Relaxed point defects in Nb5N6 (P63/mcm)

Each is one defect in a periodic cell, named by the atoms that it adds and removes. Nearby atoms may have rearranged, and its site needn't be the most stable one. Unless it was free, the lattice is the bulk crystal's, which may come from another functional.

Ir in place of one Nb atom (IrN48Nb39), relaxed in r2SCAN:
88
Lattice="0 0 10.4047 10.4206 0 0 -5.2103 9.0245 0" pbc="T T T"
Nb 2.476 1.579 0
Nb 7.944 1.579 0
Ir 0 3.008 0
Nb 5.21 2.971 0
Nb 0 5.867 0
Nb 5.21 6.016 0
Nb -2.573 7.539 0
Nb 2.573 7.539 0
N 3.408 0.013 1.259
N 8.648 0.01 1.261
N 0.881 1.571 1.311
N 6.123 1.554 1.259
N -1.685 2.964 1.311
N 3.482 2.972 1.261
N 0.804 4.489 1.311
N 6.03 4.513 1.264
N -1.71 6.042 1.261
N 3.498 6.058 1.264
N -4.318 7.478 1.264
N 0.89 7.457 1.259
Nb 6.899 0.011 2.592
Nb 4.357 1.457 2.592
Nb 9.57 1.459 2.635
Nb 1.767 3.046 2.635
Nb 6.949 3.059 2.616
Nb -0.916 4.519 2.635
Nb 4.295 4.511 2.602
Nb -3.449 5.977 2.602
Nb 1.78 5.99 2.616
Nb -0.835 7.557 2.592
Nb 4.364 7.561 2.602
Nb -3.518 9.001 2.616
N 0.889 1.516 3.935
N 6.089 1.544 3.929
N 3.5 2.967 3.935
N 8.684 2.985 3.935
N 0.848 4.524 3.935
N 6.032 4.516 3.934
N -1.714 6.06 3.935
N 3.5 6.055 3.934
N 0.898 7.492 3.929
N 6.099 7.478 3.934
N -1.776 9.013 3.929
N 3.425 9.023 3.935
Nb 2.588 1.514 5.202
Nb 7.833 1.514 5.202
Nb 0 3.008 5.202
Nb 5.21 2.994 5.202
Nb 0 5.996 5.202
Nb 5.21 6.016 5.202
Nb -2.593 7.528 5.202
Nb 2.593 7.528 5.202
N 4.332 1.544 6.476
N 9.532 1.516 6.469
N 1.737 2.985 6.469
N 6.921 2.967 6.469
N -0.848 4.524 6.469
N 4.389 4.516 6.471
N 1.714 6.06 6.469
N 6.921 6.055 6.471
N -0.898 7.492 6.476
N 4.321 7.478 6.471
N -3.425 9.023 6.469
N 1.776 9.013 6.476
Nb 3.522 0.011 7.813
Nb 0.85 1.459 7.77
Nb 6.064 1.457 7.813
Nb 8.654 3.046 7.77
Nb 3.472 3.059 7.789
Nb 0.916 4.519 7.77
Nb 6.125 4.511 7.803
Nb -1.78 5.99 7.789
Nb 3.449 5.977 7.803
Nb -4.364 7.561 7.803
Nb 0.835 7.557 7.813
Nb 3.518 9.001 7.789
N 1.773 0.01 9.143
N 7.012 0.013 9.146
N -0.881 1.571 9.094
N 4.298 1.554 9.146
N 1.685 2.964 9.094
N 6.938 2.972 9.143
N -0.804 4.489 9.094
N 4.39 4.513 9.141
N 1.71 6.042 9.143
N -3.498 6.058 9.141
N -0.89 7.457 9.146
N 4.318 7.478 9.141

Ir in place of one N atom (IrN47Nb40), relaxed in r2SCAN:
88
Lattice="0 0 10.4047 10.4206 0 0 -5.2103 9.0245 0" pbc="T T T"
Nb 7.836 1.515 0.006
Nb -0.001 3.012 0.018
Nb 5.198 2.996 0.025
Nb -0.013 6.032 0.024
Nb 5.21 6.016 0.018
Nb 2.626 7.512 0.007
N 3.449 0.002 1.282
N 8.647 0.001 1.274
N 0.898 1.539 1.269
N 6.111 1.54 1.279
N -1.717 2.978 1.285
N 3.504 2.965 1.269
N 0.839 4.524 1.264
N 6.05 4.504 1.262
N 3.493 6.05 1.287
N -1.707 6.062 1.267
N -4.312 7.489 1.269
N 0.9 7.486 1.28
Nb 1.716 0.002 2.591
Nb 6.917 0.001 2.612
Nb -0.838 1.467 2.6
Nb 4.391 1.465 2.598
Nb 1.776 3.048 2.586
Nb 6.984 3.052 2.605
Nb -0.897 4.507 2.6
Nb 4.314 4.52 2.599
Nb -3.435 5.98 2.584
Nb 1.773 5.975 2.607
Nb -0.82 7.562 2.597
Nb 4.374 7.56 2.602
N 3.483 0.001 3.929
N 8.659 0.002 3.945
N 0.886 1.562 3.912
N 6.123 1.55 3.937
N -1.693 2.976 3.949
N 3.525 3.005 3.908
N 0.855 4.504 3.914
N 6.07 4.524 3.907
N -1.687 6.021 3.905
N 0.912 7.478 3.938
N 6.097 7.465 3.914
N 3.518 6.052 3.95
Nb 7.822 1.517 5.193
Nb 2.752 1.575 5.199
Nb 0.057 3.043 5.215
Nb 5.256 3.068 5.213
Nb 0.041 5.973 5.212
Nb 5.266 5.972 5.216
Nb -2.46 7.451 5.195
Nb 2.613 7.51 5.199
Ir 0.963 0.005 5.819
N 7.006 0.002 6.479
N 4.345 1.536 6.49
N 9.512 1.561 6.487
N 1.732 3.012 6.5
N 6.94 2.968 6.494
N -0.812 4.511 6.503
N 4.394 4.517 6.51
N 6.94 6.017 6.499
N 1.73 6.06 6.494
N -0.865 7.494 6.492
N 4.302 7.468 6.486
Nb 3.501 0 7.783
Nb 8.718 0.002 7.842
Nb 6.056 1.461 7.812
Nb 3.452 3.049 7.815
Nb -1.764 3.056 7.825
Nb 0.921 4.533 7.834
Nb 6.131 4.495 7.836
Nb -1.758 5.979 7.814
Nb 3.446 5.972 7.826
Nb 0.847 7.567 7.812
Nb 0.808 1.535 7.889
Nb 6.019 7.493 7.888
N 1.727 0.002 9.083
N 6.989 0.002 9.146
N 4.316 1.526 9.137
N -0.893 7.503 9.138
N 9.519 1.538 9.163
N 1.738 3.017 9.17
N 6.927 2.958 9.153
N -0.827 4.525 9.161
N 4.382 4.503 9.163
N 6.948 6.011 9.168
N 1.717 6.07 9.154
N 4.309 7.49 9.163
Nb 2.6 1.463 10.372
Nb -2.611 7.564 10.372
